Relaxed crystal structures

SiC (R3m), relaxed in r2SCAN:
{"group": "R3m", "cell": {"a": 3.079, "c": 60.41}, "sites": [["Si", "3a", 0, 0, 0], ["Si", "3a", 0, 0, 0.0834], ["Si", "3a", 0, 0, 0.2083], ["Si", "3a", 0, 0, 0.2917], ["Si", "3a", 0, 0, 0.4584], ["Si", "3a", 0, 0, 0.5833], ["Si", "3a", 0, 0, 0.7084], ["Si", "3a", 0, 0, 0.8333], ["C", "3a", 0, 0, 0.0312], ["C", "3a", 0, 0, 0.1146], ["C", "3a", 0, 0, 0.2395], ["C", "3a", 0, 0, 0.3229], ["C", "3a", 0, 0, 0.4896], ["C", "3a", 0, 0, 0.6147], ["C", "3a", 0, 0, 0.7397], ["C", "3a", 0, 0, 0.8646]]}

Na2SiP2 (Ibam), relaxed in r2SCAN:
{"group": "Ibam", "cell": {"a": 6.348, "b": 11.442, "c": 5.986}, "sites": [["Na", "8j", 0.1502, 0.3564, 0], ["Si", "4a", 0, 0, 0.25], ["P", "8j", 0.1881, 0.1048, 0]]}
